Relaxed surfaces of MgTi2Te4 (Fd-3m)

Miller indices refer to the conventional cell with roughly a = 11.8 Å. A slab's termination, or an adsorbate's site, needn't be the most stable one. Unless it was free, the lattice is the bulk crystal's, which may come from another functional.

A (111) slab (8 Mg, 32 Te and 16 Ti atoms, net moment 16 μB), relaxed in r2SCAN+rVV10 with the first 22 atoms held:
56
Lattice="8.3253 0 0 0 14.4199 0 0 0 28.2952" pbc="T T F"
Te 6.244 3.605 12.263
Te 2.081 10.815 12.263
Te 0.152 0.088 12.386
Te 4.011 0.088 12.386
Te 2.081 3.43 12.386
Te 4.314 7.297 12.386
Te 8.174 7.297 12.386
Te 6.244 10.64 12.386
Mg 2.081 6.008 13.298
Mg 6.244 13.218 13.298
Ti 2.081 1.202 14.148
Ti 6.244 8.412 14.148
Mg 6.244 3.605 14.997
Mg 2.081 10.815 14.997
Te 0.152 2.316 15.909
Te 4.011 2.316 15.909
Te 6.244 6.183 15.909
Te 4.314 9.526 15.909
Te 8.174 9.526 15.909
Te 2.081 13.393 15.909
Te 2.081 6.008 16.033
Te 6.244 13.218 16.033
Te 2.081 8.649 8.902
Te 2.081 1.079 8.976
Te 0.178 11.952 8.95
Te 3.984 11.952 8.95
Te 6.244 1.06 9.14
Te 0.071 4.851 9.075
Te 4.091 4.851 9.075
Te 6.244 8.573 9.115
Ti 6.244 3.571 9.664
Mg 6.244 12.807 10.17
Mg 2.081 6.36 10.288
Ti 0.258 2.236 10.646
Ti 3.905 2.236 10.646
Ti 6.244 6.329 10.595
Ti 0.17 9.748 10.555
Ti 3.992 9.748 10.555
Ti 2.081 13.086 10.63
Ti 4.42 7.377 17.65
Ti 8.068 7.377 17.65
Ti 2.081 3.285 17.7
Ti 6.244 10.947 17.665
Ti 4.333 14.285 17.74
Ti 8.155 14.285 17.74
Mg 6.244 3.253 18.007
Mg 2.081 11.226 18.125
Ti 2.081 6.042 18.631
Te 2.081 1.041 19.18
Te 4.234 4.763 19.22
Te 8.254 4.763 19.22
Te 2.081 8.553 19.155
Te 6.244 8.534 19.319
Te 4.341 12.081 19.345
Te 8.147 12.081 19.345
Te 6.244 0.964 19.394

A (111) slab (4 Mg, 16 Te and 8 Ti atoms, net moment 8 μB), relaxed in r2SCAN+rVV10 with the first 11 atoms held:
28
Lattice="8.3253 0 0 -4.1627 7.2099 0 0 0 27.4455" pbc="T T F"
Te 2.081 3.605 12.263
Te 4.314 0.088 12.386
Te 8.174 0.088 12.386
Te 6.244 3.43 12.386
Mg -2.081 6.008 13.298
Ti 6.244 1.202 14.148
Mg 2.081 3.605 14.997
Te -0.152 2.316 15.909
Te 4.314 2.316 15.909
Te 2.081 6.183 15.909
Te -2.081 6.008 16.033
Mg -2.081 6.008 7.73
Te 6.244 1.202 8.913
Te 2.081 1.084 9.219
Te -0.102 4.865 9.219
Te 4.265 4.865 9.219
Ti 2.081 3.605 9.645
Ti -0.253 2.257 10.683
Ti 4.415 2.257 10.683
Ti 2.081 6.3 10.683
Ti -2.081 3.697 17.67
Ti -4.083 7.164 17.67
Ti -0.08 7.164 17.67
Mg 2.081 3.605 18.294
Te 6.244 1.202 18.975
Te 2.081 1.035 19.223
Te -0.144 4.89 19.223
Te 4.307 4.89 19.223

A (211) slab (10 Mg, 40 Te and 20 Ti atoms, net moment 20 μB), relaxed in r2SCAN+rVV10 with the first 22 atoms held:
70
Lattice="8.3253 0 0 0 20.3928 0 0 0 26.7166" pbc="T T F"
Te 2.081 18.631 11.982
Mg 6.244 0.85 12.157
Ti 2.081 3.399 12.157
Mg 6.244 5.948 12.157
Te 6.244 8.683 12.157
Ti 6.244 13.595 12.157
Te 6.244 18.508 12.157
Te 2.081 8.559 12.332
Te 4.314 15.356 13.271
Te 8.174 15.356 13.271
Te 0.152 5.036 13.446
Te 4.011 5.036 13.446
Ti 0 10.196 13.358
Ti 4.163 10.196 13.358
Te 6.244 11.834 14.385
Te 2.081 1.885 14.56
Ti 2.081 6.798 14.56
Te 2.081 11.71 14.56
Mg 2.081 14.445 14.56
Ti 6.244 16.994 14.56
Mg 2.081 19.543 14.56
Te 6.244 1.761 14.735
Te 6.244 2.345 7.103
Te 2.081 2.013 7.385
Te 4.198 9.249 8.487
Te 8.29 9.249 8.487
Te 4.254 18.77 8.555
Te 8.234 18.77 8.555
Ti 4.193 3.321 8.785
Ti 8.295 3.321 8.785
Mg 6.244 0.335 8.878
Ti 2.081 0.241 9.504
Te 6.244 5.114 9.492
Ti 2.081 17.749 9.505
Mg 2.081 7.75 9.6
Mg 2.081 10.835 9.553
Te 2.081 4.975 9.755
Te 6.244 15.179 9.764
Te 2.081 15.235 9.92
Ti 6.244 10.212 10.03
Te 0.152 1.683 10.924
Te 4.01 1.683 10.924
Ti 4.393 16.83 10.94
Ti 8.095 16.83 10.94
Te 4.241 11.956 11.114
Te 8.247 11.956 11.114
Mg 6.244 6.648 15.285
Te 0.027 8.443 15.639
Te 4.136 8.443 15.639
Te 4.394 18.771 15.704
Te 8.094 18.771 15.704
Ti 4.2 3.363 15.913
Ti 8.288 3.363 15.913
Ti 2.081 9.948 16.675
Te 2.081 5.043 16.799
Te 6.244 15.346 16.964
Ti 6.244 0.205 17.06
Mg 6.244 12.454 17.064
Te 6.244 4.777 17.184
Te 2.081 15.318 17.215
Ti 2.081 12.607 17.251
Ti 4.352 17.177 17.838
Ti 8.136 17.177 17.838
Te 4.255 1.729 18.149
Te 8.233 1.729 18.149
Mg 2.081 0.137 18.391
Te 0.147 11.326 18.395
Te 4.015 11.326 18.395
Te 6.244 18.625 19.215
Te 2.081 18.034 19.369

A (100) slab (4 Mg, 16 Te and 8 Ti atoms, net moment 8 μB), relaxed in r2SCAN+rVV10 with the first 14 atoms held:
28
Lattice="8.3253 0 0 0 8.3253 0 0 0 25.1092" pbc="T T F"
Mg 2.081 4.163 10.293
Te 6.244 1.93 11.658
Te 6.244 6.396 11.658
Ti 0 0 11.765
Ti 4.163 0 11.765
Te 2.081 1.93 11.872
Te 2.081 6.396 11.872
Mg 6.244 4.163 13.237
Te 0.152 0 14.601
Te 4.011 0 14.601
Ti 2.081 2.081 14.709
Ti 2.081 6.244 14.709
Te 0.152 4.163 14.816
Te 4.011 4.163 14.816
Te 4.281 4.163 8.546
Te 8.207 4.163 8.546
Te 4.551 0 8.645
Te 7.937 0 8.645
Ti 6.244 2.313 9.019
Ti 6.244 6.012 9.019
Mg 2.081 0 9.574
Mg 6.244 0 16.42
Ti 0.089 4.163 17.427
Ti 4.074 4.163 17.427
Te 2.081 2.209 17.633
Te 2.081 6.117 17.633
Te 6.244 2.397 17.898
Te 6.244 5.929 17.898

A (310) slab (12 Mg, 48 Te and 24 Ti atoms, net moment 24 μB), relaxed in r2SCAN+rVV10 with the first 28 atoms held:
84
Lattice="11.7738 0 0 0 18.616 0 0 0 25.1422" pbc="T T F"
Ti 0 5.585 11.141
Te 8.938 5.72 11.073
Ti 5.887 14.893 11.141
Te 8.723 15.028 11.073
Te 2.836 5.449 11.209
Te 3.051 14.757 11.209
Te 11.667 8.309 11.936
Te 5.994 17.617 11.936
Mg 7.359 3.723 12.072
Ti 8.83 8.377 12.072
Mg 10.302 13.031 12.072
Ti 8.83 17.685 12.072
Te 5.994 8.445 12.207
Te 11.667 17.753 12.207
Te 2.836 1.997 12.935
Te 3.051 11.305 12.935
Ti 0 1.862 13.003
Ti 5.887 11.17 13.003
Te 8.938 1.726 13.07
Te 8.723 11.034 13.07
Te 0.107 4.586 13.798
Te 5.78 13.894 13.798
Mg 4.415 0 13.933
Ti 2.943 4.654 13.933
Mg 1.472 9.308 13.933
Ti 2.943 13.962 13.933
Te 5.78 4.722 14.069
Te 0.107 14.03 14.069
Te 8.358 4.2 7.046
Te 9.302 13.508 7.046
Te 3.38 3.881 7.406
Te 2.507 13.189 7.406
Ti 5.833 4.328 8.136
Ti 0.054 13.636 8.136
Te 6.071 6.938 8.236
Te 11.589 16.246 8.236
Te 11.66 6.427 8.355
Te 6.001 15.735 8.355
Ti 8.874 6.622 8.561
Ti 8.787 15.93 8.561
Mg 9.672 2.608 8.812
Mg 7.988 11.916 8.812
Te 3.313 0.215 9.027
Te 2.574 9.523 9.027
Te 8.714 0.006 9.268
Te 8.947 9.314 9.268
Ti 11.681 8.924 9.391
Ti 5.979 18.232 9.391
Ti 3.129 2.894 9.941
Ti 2.758 12.202 9.941
Te 5.908 2.532 10.117
Te 11.752 11.84 10.117
Mg 4.223 7.651 10.192
Mg 1.664 16.959 10.192
Te 0.199 2.816 10.291
Te 5.688 12.124 10.291
Te 3.08 7.297 14.772
Te 8.717 7.6 14.843
Te 2.807 16.605 14.772
Te 8.943 16.908 14.843
Ti 5.901 7.444 14.959
Ti 11.76 16.752 14.959
Ti 8.859 1.017 15.607
Ti 8.802 10.325 15.607
Te 11.668 0.856 15.835
Te 5.993 10.164 15.835
Te 6.157 0.904 16.049
Mg 10.3 5.697 15.996
Te 11.504 10.212 16.049
Mg 7.361 15.005 15.996
Te 3.289 3.137 16.462
Ti 6.003 3.7 16.493
Te 2.598 12.445 16.462
Ti 11.658 13.007 16.493
Mg 0.519 3.435 16.576
Mg 5.368 12.743 16.576
Te 8.774 3.496 16.905
Ti 3.151 5.743 16.935
Te 8.887 12.804 16.905
Ti 2.736 15.051 16.935
Te 5.696 6.248 17.653
Te 0.191 15.556 17.653
Te 0.606 5.874 17.915
Te 5.28 15.182 17.915
